Relaxed structures: In0.9375Ga0.0625As/In0.1875Ga0.8125Sb on In0.75Al0.25As(001)

Each layer is strained to the substrate's lattice, and an alloy is one quasirandom cell.

A superlattice of the two layers (As24Ga21In27Sb24), relaxed in r2SCAN:
96
Lattice="8.4584 0 0 0 8.4584 0 0 0 37.5745" pbc="T T T"
In 0.002 0.004 0.711
In 4.228 0.003 0.717
In 0.002 4.226 0.719
In 4.228 4.226 0.763
As 2.113 0.013 2.275
As 6.346 0.006 2.263
As 2.103 4.217 2.294
As 6.356 4.224 2.281
In 6.348 2.111 3.834
In 2.111 6.348 3.82
In 6.348 6.348 3.815
In 2.111 2.111 3.866
As 4.25 2.114 5.403
As 8.439 2.113 5.411
As 4.232 6.345 5.357
As 8.456 6.346 5.364
In 4.255 4.251 6.933
In 8.434 4.251 6.937
In 4.255 8.437 6.933
In 8.434 8.437 6.938
As 2.115 -0.001 8.438
As 2.116 4.229 8.442
As 6.343 4.329 8.536
As 6.344 8.359 8.532
In 2.114 2.112 9.979
In 6.345 2.112 9.979
In 2.114 6.346 9.978
Ga 6.345 6.347 9.976
As 8.358 6.347 11.424
As 4.33 6.354 11.417
As 0 2.11 11.52
As 4.23 2.104 11.513
In 4.25 4.254 12.995
In 8.437 4.255 13.019
In 4.251 8.432 13.035
In 8.437 8.432 13.033
As 2.128 4.251 14.526
As 6.329 4.234 14.573
As 2.113 8.436 14.568
As 6.347 8.453 14.614
In 2.13 2.134 16.085
In 6.328 2.134 16.13
In 2.13 6.324 16.124
In 6.328 6.324 16.142
As 0.012 2.213 17.645
As 4.217 2.115 17.7
As 0.005 6.245 17.662
As 4.224 6.343 17.717
Ga 4.223 0.004 19.048
Ga 4.224 4.225 19.047
In 0.004 0.003 19.083
Ga 0.005 4.225 19.084
Sb 2.14 4.228 20.636
Sb 6.318 4.226 20.627
Sb 2.225 0.002 20.72
Sb 6.233 0.003 20.71
Ga 2.179 2.136 22.227
Ga 6.278 2.135 22.222
Ga 2.18 6.323 22.224
Ga 6.278 6.323 22.217
Sb 8.457 2.116 23.663
Sb 8.456 6.342 23.66
Sb 4.23 2.127 23.88
Sb 4.231 6.331 23.878
Ga 4.23 0 25.448
In 8.457 0 25.428
Ga 4.23 4.23 25.445
In 8.457 4.23 25.431
Sb 2.198 0 27.108
Sb 6.26 0 27.11
Sb 2.212 4.23 27.089
Sb 6.246 4.229 27.09
Ga 2.169 2.128 28.65
Ga 2.169 6.331 28.65
Ga 6.29 2.128 28.65
Ga 6.289 6.331 28.65
Sb 0 2.195 30.123
Sb 0 6.264 30.123
Sb 4.229 2.112 30.28
Sb 4.229 6.347 30.28
In 0 0 31.795
Ga 4.23 -0.001 31.84
Ga -0.001 4.23 31.776
Ga 4.23 4.23 31.829
Sb 2.103 4.23 33.368
Sb 6.355 4.23 33.37
Sb 2.19 0 33.466
Sb 6.269 8.458 33.468
Ga 2.128 2.141 34.969
Ga 6.331 2.14 34.972
Ga 2.128 6.318 34.971
Ga 6.331 6.318 34.976
Sb 0.002 2.118 36.494
Sb 4.228 2.142 36.527
Sb 0.003 6.34 36.501
Sb 4.227 6.316 36.534
